Relaxed structures: P-3m1 SnSe2(0001) on Fm-3m CdO(100)

5 cells of SnSe2(0001) on 6 of CdO(100), with [1-100] along [011]; the film is strained by +4.1% and +0.2% in the plane and −1.8% along its normal. The learned potential PET-MAD placed the film on the substrate, for up to three pairs of terminations. DFT then relaxed up to 6 Å on each side of the interface, with the rest of the substrate held and the rest of the film rigid, and the same atoms of each slab alone.

The interface (60 Cd, 60 O, 40 Se and 20 Sn atoms), relaxed in r2SCAN+rVV10:
180
Lattice="-6.6548 0 0 -3.3274 -9.9822 0 0 0 60.48" pbc="T T F"
Cd -8.318 -8.32 7.575
Cd -4.99 -8.32 7.575
O -6.655 -6.656 7.568
O -3.328 -6.656 7.568
Cd -8.318 -4.993 7.575
Cd -4.99 -4.993 7.575
O -6.655 -3.329 7.568
O -3.328 -3.329 7.568
Cd -4.99 -1.665 7.575
Cd -1.663 -1.665 7.575
O -3.328 -0.001 7.568
O 0 -0.001 7.568
O -8.322 -8.32 9.911
O -4.995 -8.32 9.911
Cd -6.657 -6.657 9.899
Cd -3.33 -6.657 9.899
O -4.995 -4.993 9.911
O -1.668 -4.993 9.911
Cd -6.657 -3.33 9.899
Cd -3.33 -3.33 9.899
O -4.995 -1.665 9.911
O -1.668 -1.665 9.911
Cd -3.33 -0.002 9.899
Cd -0.003 -0.002 9.899
Cd -8.319 -8.319 12.239
Cd -4.991 -8.319 12.239
O -6.655 -6.655 12.239
O -3.327 -6.655 12.239
Cd -4.991 -4.991 12.239
Cd -1.664 -4.991 12.239
O -6.655 -3.327 12.239
O -3.327 -3.327 12.239
Cd -4.991 -1.664 12.239
Cd -1.664 -1.664 12.239
O -3.327 0 12.239
O 0 0 12.239
O -8.319 -8.319 14.592
O -4.991 -8.319 14.592
Cd -6.655 -6.655 14.592
Cd -3.327 -6.655 14.592
O -4.991 -4.991 14.592
O -1.664 -4.991 14.592
Cd -6.655 -3.327 14.592
Cd -3.327 -3.327 14.592
O -4.991 -1.664 14.592
O -1.664 -1.664 14.592
Cd -3.327 0 14.592
Cd 0 0 14.592
Cd -8.319 -8.319 16.945
Cd -4.991 -8.319 16.945
O -6.655 -6.655 16.945
O -3.327 -6.655 16.945
Cd -4.991 -4.991 16.945
Cd -1.664 -4.991 16.945
O -6.655 -3.327 16.945
O -3.327 -3.327 16.945
Cd -4.991 -1.664 16.945
Cd -1.664 -1.664 16.945
O -3.327 0 16.945
O 0 0 16.945
O -8.319 -8.319 19.298
O -4.991 -8.319 19.298
Cd -6.655 -6.655 19.298
Cd -3.327 -6.655 19.298
O -4.991 -4.991 19.298
O -1.664 -4.991 19.298
Cd -6.655 -3.327 19.298
Cd -3.327 -3.327 19.298
O -4.991 -1.664 19.298
O -1.664 -1.664 19.298
Cd -3.327 0 19.298
Cd 0 0 19.298
Cd -8.319 -8.319 21.651
Cd -4.991 -8.319 21.651
O -6.655 -6.655 21.651
O -3.327 -6.655 21.651
Cd -4.991 -4.991 21.651
Cd -1.664 -4.991 21.651
O -6.655 -3.327 21.651
O -3.327 -3.327 21.651
Cd -4.991 -1.664 21.651
Cd -1.664 -1.664 21.651
O -3.327 0 21.651
O 0 0 21.651
O -8.319 -8.319 24.003
O -4.991 -8.319 24.003
Cd -6.655 -6.655 24.003
Cd -3.327 -6.655 24.003
O -4.991 -4.991 24.003
O -1.664 -4.991 24.003
Cd -6.655 -3.327 24.003
Cd -3.327 -3.327 24.003
O -4.991 -1.664 24.003
O -1.664 -1.664 24.003
Cd -3.327 0 24.003
Cd 0 0 24.003
O -9.979 -9.981 26.328
O -6.651 -9.981 26.333
Cd -8.315 -8.317 26.342
Cd -4.986 -8.317 26.341
O -6.651 -6.655 26.335
O -3.323 -6.651 26.333
Cd -8.314 -4.99 26.345
Cd -4.987 -4.99 26.345
O -6.651 -3.329 26.333
O -3.323 -3.325 26.335
Cd -4.987 -1.663 26.341
Cd -1.659 -1.663 26.341
O -8.32 -8.318 28.648
O -4.977 -8.32 28.649
O -4.993 -1.661 28.648
O -1.649 -1.659 28.649
Cd -9.973 -9.98 28.669
Cd -6.644 -9.981 28.675
Cd -6.645 -6.664 28.68
Cd -3.318 -6.645 28.68
O -8.312 -4.987 28.655
O -4.984 -4.992 28.655
Cd -6.645 -3.333 28.68
Cd -3.318 -3.315 28.68
Se -6.73 -9.967 31.584
Se -3.381 -7.954 31.558
Se -6.718 -5.988 31.575
Se -3.393 -3.965 31.577
Se -6.708 -2 31.559
Sn -4.514 -9.969 33.134
Sn -7.841 -7.954 33.127
Sn -4.512 -6 33.136
Sn -7.84 -3.956 33.136
Sn -4.513 -1.998 33.128
Se -8.943 -9.969 34.66
Se -5.622 -7.985 34.679
Se -2.289 -5.958 34.673
Se -5.615 -4 34.67
Se -2.293 -1.974 34.68
Se -6.733 -9.969 37.644
Se -3.406 -7.973 37.644
Se -6.733 -5.976 37.644
Se -3.406 -3.98 37.644
Se -6.733 -1.984 37.644
Sn -4.522 -9.97 39.192
Sn -7.849 -7.974 39.192
Sn -4.522 -5.977 39.192
Sn -7.849 -3.981 39.192
Sn -4.522 -1.984 39.192
Se -8.963 -9.969 40.74
Se -5.636 -7.973 40.74
Se -2.308 -5.976 40.74
Se -5.636 -3.98 40.74
Se -2.308 -1.983 40.74
Se -6.733 -9.969 43.75
Se -3.406 -7.973 43.75
Se -6.733 -5.976 43.75
Se -3.406 -3.98 43.75
Se -6.733 -1.984 43.75
Sn -4.522 -9.97 45.298
Sn -7.849 -7.974 45.298
Sn -4.522 -5.977 45.298
Sn -7.849 -3.981 45.298
Sn -4.522 -1.984 45.298
Se -8.963 -9.969 46.847
Se -5.636 -7.973 46.847
Se -2.308 -5.976 46.847
Se -5.636 -3.98 46.847
Se -2.308 -1.983 46.847
Se -6.743 -9.968 49.819
Se -3.416 -7.971 49.819
Se -6.743 -5.975 49.819
Se -3.416 -3.978 49.819
Se -6.743 -1.982 49.819
Sn -4.531 -9.968 51.367
Sn -7.858 -7.972 51.367
Sn -4.531 -5.976 51.367
Sn -7.858 -3.979 51.367
Sn -4.531 -1.983 51.367
Se -8.974 -9.965 52.906
Se -5.647 -7.969 52.906
Se -2.32 -5.973 52.906
Se -5.647 -3.976 52.906
Se -2.32 -1.98 52.906

The strained slab of P-3m1 SnSe2(0001) alone (40 Se and 20 Sn atoms), relaxed in r2SCAN+rVV10:
60
Lattice="-6.6548 0 0 -3.3274 -9.9822 0 0 0 34.56" pbc="T T F"
Se -6.698 -9.966 6.621
Se -3.371 -7.967 6.62
Se -6.698 -5.971 6.619
Se -3.371 -3.975 6.621
Se -6.697 -1.978 6.621
Sn -4.484 -9.964 8.161
Sn -7.812 -7.968 8.16
Sn -4.485 -5.971 8.161
Sn -7.811 -3.975 8.161
Sn -4.485 -1.979 8.162
Se -8.929 -9.966 9.709
Se -5.6 -7.97 9.707
Se -2.274 -5.974 9.708
Se -5.601 -3.978 9.71
Se -2.273 -1.981 9.709
Se -6.715 -9.975 12.679
Se -3.388 -7.979 12.679
Se -6.715 -5.982 12.679
Se -3.388 -3.986 12.679
Se -6.715 -1.989 12.679
Sn -4.503 -9.976 14.227
Sn -7.831 -7.979 14.227
Sn -4.503 -5.983 14.227
Sn -7.831 -3.987 14.227
Sn -4.503 -1.99 14.227
Se -8.945 -9.975 15.775
Se -5.617 -7.978 15.775
Se -2.29 -5.982 15.775
Se -5.617 -3.986 15.775
Se -2.29 -1.989 15.775
Se -6.715 -9.975 18.785
Se -3.388 -7.979 18.785
Se -6.715 -5.982 18.785
Se -3.388 -3.986 18.785
Se -6.715 -1.989 18.785
Sn -4.503 -9.976 20.333
Sn -7.831 -7.979 20.333
Sn -4.503 -5.983 20.333
Sn -7.831 -3.987 20.333
Sn -4.503 -1.99 20.333
Se -8.945 -9.975 21.881
Se -5.617 -7.978 21.881
Se -2.29 -5.982 21.881
Se -5.617 -3.986 21.881
Se -2.29 -1.989 21.881
Se -6.725 -9.974 24.854
Se -3.397 -7.977 24.854
Se -6.725 -5.981 24.854
Se -3.397 -3.984 24.854
Se -6.725 -1.988 24.854
Sn -4.512 -9.974 26.401
Sn -7.84 -7.978 26.401
Sn -4.512 -5.981 26.401
Sn -7.84 -3.985 26.401
Sn -4.512 -1.988 26.401
Se -8.956 -9.971 27.941
Se -5.628 -7.975 27.941
Se -2.301 -5.978 27.941
Se -5.628 -3.982 27.941
Se -2.301 -1.985 27.941
